Relaxed point defects in Ga3LiBeMg2Te8 (P-4)

Each is one defect in a periodic cell, named by the atoms that it adds and removes. Nearby atoms may have rearranged, and its site needn't be the most stable one. Unless it was free, the lattice is the bulk crystal's, which may come from another functional.

Li in place of one Be atom (Be7Ga24Li9Mg16Te64, charge -1), relaxed in r2SCAN:
120
Lattice="0 12.4906 -11.7847 12.4906 0 -11.7847 -12.4906 0 -11.7847" pbc="T T T"
Ga 0.004 9.375 -32.384
Te 1.625 10.765 -30.849
Be -3.124 9.365 -29.453
Be 3.125 9.375 -29.463
Li -0.023 12.471 -29.494
Te 1.725 7.854 -28.104
Te -1.726 10.882 -28.107
Te 4.494 10.881 -28.074
Mg -0.004 3.128 -26.489
Mg 0.007 9.385 -26.495
Mg 6.236 9.375 -26.496
Ga 3.045 12.446 -26.495
Ga -3.112 12.488 -26.537
Te -1.688 7.78 -24.95
Te -4.555 10.952 -24.95
Te 1.678 4.733 -24.921
Te 4.568 7.749 -24.926
Te 7.927 10.978 -24.922
Te 1.682 10.907 -24.841
Ga 0.006 0.018 -23.56
Ga -6.234 6.272 -23.563
Ga -0.026 6.255 -23.586
Ga -6.218 12.479 -23.586
Ga -0.012 12.462 -23.562
Te -1.573 4.57 -22.295
Te 1.489 1.695 -22.209
Te 4.757 4.548 -22.211
Te -4.712 7.928 -22.189
Te 1.49 7.933 -22.242
Te 7.752 7.922 -22.217
Te -7.733 10.8 -22.245
Te -1.531 10.805 -22.187
Te 4.741 10.814 -22.21
Te 10.984 10.814 -22.218
Mg 3.088 6.232 -20.676
Ga -6.243 3.132 -20.602
Ga -0.044 3.198 -20.641
Mg -3.103 6.24 -20.641
Ga -6.242 9.377 -20.602
Ga -0.002 9.356 -20.6
Ga 6.238 9.359 -20.599
Mg 3.116 12.487 -20.649
Te 4.768 1.613 -19.143
Te -1.613 1.75 -19.068
Te 7.859 4.492 -19.07
Te 1.485 4.623 -19.143
Te 4.621 7.966 -19.061
Te -4.631 4.518 -19.037
Te -7.854 7.978 -19.046
Te -1.604 7.969 -19.03
Te 10.877 7.979 -19.046
Te -4.634 10.762 -19.035
Te 1.61 10.756 -19.046
Te 7.859 10.754 -19.05
Be -3.114 3.118 -17.674
Li 3.122 3.111 -17.667
Be 9.359 3.123 -17.674
Li -6.244 6.248 -17.675
Li -0.006 6.261 -17.652
Li 6.268 6.253 -17.706
Be -3.121 9.366 -17.682
Be 3.121 9.358 -17.677
Li -6.23 12.464 -17.653
Li 0.001 12.483 -17.675
Li 6.252 12.487 -17.683
Te -4.515 1.605 -16.311
Te 7.963 1.623 -16.295
Te -7.974 4.635 -16.307
Te -1.719 4.621 -16.295
Te 10.761 4.637 -16.312
Te 7.968 7.848 -16.323
Te -4.514 7.856 -16.309
Te 1.748 7.857 -16.285
Te -1.733 10.879 -16.307
Te 4.523 10.878 -16.319
Te 1.605 1.471 -16.21
Te 4.631 4.769 -16.212
Ga -9.377 6.247 -14.752
Ga -3.114 6.239 -14.759
Ga 9.359 6.245 -14.754
Ga 3.133 12.487 -14.752
Mg -6.241 3.117 -14.704
Mg 0.008 3.087 -14.674
Mg 6.232 3.159 -14.677
Ga 3.197 6.29 -14.71
Mg 6.239 9.35 -14.709
Mg 0.006 9.364 -14.709
Te -7.921 1.51 -13.136
Te -1.698 1.496 -13.106
Te 4.542 1.496 -13.146
Te 10.808 1.51 -13.145
Te -4.561 4.734 -13.145
Te 1.701 4.749 -13.144
Te 7.942 4.747 -13.109
Te -1.684 7.758 -13.137
Te 4.562 7.826 -13.056
Te 1.679 10.985 -13.14
Ga 6.227 0.007 -11.805
Ga -6.251 6.227 -11.776
Ga 0.015 6.238 -11.804
Te -4.671 1.674 -10.51
Te 1.503 1.67 -10.433
Te 7.743 1.671 -10.429
Te -1.499 4.573 -10.428
Te 4.741 4.573 -10.435
Te 1.501 7.92 -10.424
Mg -9.332 0.011 -8.892
Mg -3.139 0.007 -8.858
Mg 9.373 0.008 -8.858
Ga -6.202 3.046 -8.858
Mg -3.129 6.239 -8.857
Mg 3.128 6.249 -8.864
Ga -0.004 3.112 -8.817
Te -1.612 1.725 -7.251
Te 4.634 1.731 -7.264
Te 1.612 4.512 -7.265
Be 3.123 3.121 -5.891
Li -0.004 6.244 -5.898
Te 1.729 1.608 -4.522
Ga -3.133 0.007 -2.973
